Relaxed point defects in Ca3P2O8 (R-3m)

Each is one defect in a periodic cell, named by the atoms that it adds and removes. Nearby atoms may have rearranged, and its site needn't be the most stable one. Unless it was free, the lattice is the bulk crystal's, which may come from another functional.

F in place of one O atom (Ca18FO47P12, charge -1), loosely relaxed in r2SCAN:
78
Lattice="-2.6222 -7.5696 6.2132 -7.8665 1.5139 6.2132 -7.8665 -1.5139 -6.2132" pbc="T T T"
O -9.247 -2.277 -4.386
Ca -7.711 -1.654 -2.541
O -10.785 -1.654 -1.952
O -9.154 -3.616 -1.884
O -6.489 -3.748 -1.83
O -5.271 -1.59 -1.785
P -10.494 -3.046 -1.366
P -5.216 -3.052 -1.295
F -8.641 -0.835 -0.878
O -10.478 -6.25 -0.196
O -13.04 -1.567 -0.167
O -2.628 -1.584 -0.192
Ca -10.501 -8.931 0.003
Ca -10.498 -0.09 -0.026
Ca -5.299 -0.008 0.038
Ca -7.809 -4.455 0.069
O -5.192 -3.116 0.223
O -10.41 -2.978 0.155
P -10.493 -6.069 1.315
P -7.761 -1.707 1.324
P -13.093 -1.515 1.347
P -2.616 -1.541 1.325
O -11.671 -5.184 1.745
O -9.183 -5.418 1.79
O -9.056 -0.897 1.841
O -3.91 -0.877 1.831
O -14.323 -0.705 1.806
O -10.618 -7.479 1.94
O -14.428 -5.397 1.931
O -6.506 -5.445 1.888
O -2.546 -2.983 1.878
O -13.185 -2.947 1.902
O -11.832 -0.816 1.9
O -6.578 -0.815 1.952
O -7.813 -3.082 2.155
Ca -7.82 -7.552 2.419
Ca -10.373 -3.024 2.416
Ca -13.059 -7.585 2.493
Ca -15.816 -3.103 2.455
Ca -5.254 -2.989 2.502
Ca -7.851 -4.632 3.837
Ca -2.69 -4.644 3.781
Ca -13.153 -4.479 3.782
Ca -10.427 -0.069 3.785
Ca -5.271 0.061 3.802
O -11.865 -6.355 4.24
O -9.3 -6.805 4.316
O -4.031 -6.808 4.344
O -10.25 -4.5 4.328
O -14.521 -6.803 4.365
O -6.541 -6.829 4.386
O -15.717 -4.581 4.416
O -5.307 -4.642 4.395
O -3.777 -2.473 4.418
O -11.837 -2.244 4.353
O -6.556 -2.167 4.403
O -9.111 -2.137 4.448
O -7.826 -0.003 4.447
P -10.498 -5.954 4.811
P -15.756 -6.052 4.887
P -5.283 -6.098 4.903
P -7.822 -1.466 4.94
O -13.092 -4.483 6.04
O -7.761 -4.533 6.065
Ca -10.499 -3.033 6.226
Ca -5.33 -2.995 6.241
O -10.485 -5.956 6.34
O -15.794 -6.119 6.404
O -5.257 -6.127 6.424
O -7.763 -1.523 6.459
P -13.082 -4.57 7.554
P -7.835 -4.552 7.581
O -13.032 -6.041 8.03
O -7.914 -6.009 8.075
O -11.851 -3.82 8.104
O -9.066 -3.766 8.068
Ca -10.509 -6.236 8.57
O -9.155 -5.219 10.529

F in place of one O atom (Ca18FO47P12, atomic moments summing to 0.7 μB), loosely relaxed in r2SCAN:
78
Lattice="-2.6222 -7.5696 6.2132 -7.8665 1.5139 6.2132 -7.8665 -1.5139 -6.2132" pbc="T T T"
O -9.235 -2.321 -4.391
Ca -7.802 -1.592 -2.574
O -6.529 -3.73 -1.882
O -10.576 -1.609 -1.944
O -9.17 -3.716 -1.85
O -5.295 -1.56 -1.833
P -10.456 -3.029 -1.347
P -5.284 -3.015 -1.315
F -8.301 -0.978 -0.586
O -10.464 -6.181 -0.196
O -13.041 -1.578 -0.175
O -2.676 -1.548 -0.182
Ca -10.51 -8.97 -0.01
Ca -7.767 -4.642 0.022
Ca -10.401 -0.106 -0.037
O -5.375 -3.017 0.206
O -10.403 -2.927 0.172
P -10.492 -6.064 1.319
P -13.085 -1.508 1.341
P -2.631 -1.547 1.336
P -7.843 -1.642 1.479
O -9.201 -5.394 1.821
O -11.705 -5.232 1.773
O -14.339 -0.737 1.798
O -10.595 -7.492 1.906
O -14.438 -5.384 1.887
O -6.501 -5.41 1.921
O -2.584 -2.999 1.859
O -13.111 -2.943 1.908
O -9.112 -0.876 1.927
O -3.901 -0.858 1.875
O -11.835 -0.778 1.876
O -6.608 -0.793 1.864
O -7.83 -3.073 2.072
Ca -13.088 -7.563 2.442
Ca -7.818 -7.572 2.422
Ca -15.77 -3.084 2.44
Ca -10.516 -3.047 2.424
Ca -5.227 -3.047 2.472
Ca -7.893 -4.622 3.823
Ca -2.649 -4.564 3.795
Ca -13.125 -4.544 3.793
Ca -10.462 -0.051 3.805
Ca -5.212 0.019 3.8
O -6.507 -6.811 4.339
O -3.999 -6.779 4.329
O -11.836 -6.554 4.301
O -15.7 -4.617 4.345
O -10.402 -4.533 4.3
O -6.571 -2.176 4.335
O -14.492 -6.826 4.386
O -9.27 -6.76 4.351
O -5.276 -4.613 4.404
O -3.812 -2.343 4.414
O -11.871 -2.212 4.416
O -9.109 -2.205 4.43
O -7.866 -0.031 4.422
P -10.51 -5.984 4.84
P -15.736 -6.069 4.878
P -5.259 -6.078 4.879
P -7.833 -1.494 4.91
O -13.159 -4.444 6.04
O -7.826 -4.571 6.056
Ca -7.812 -7.553 6.218
Ca -10.475 -3.089 6.218
Ca -5.326 -2.945 6.221
O -5.268 -6.151 6.4
O -15.773 -6.037 6.397
O -10.519 -5.916 6.364
O -7.743 -1.562 6.428
P -13.098 -4.553 7.556
P -7.845 -4.567 7.575
O -13.039 -6.025 8.014
O -7.877 -6.02 8.09
O -11.858 -3.802 8.088
O -9.089 -3.81 8.083
Ca -10.491 -6.092 8.616
O -9.131 -5.262 10.553
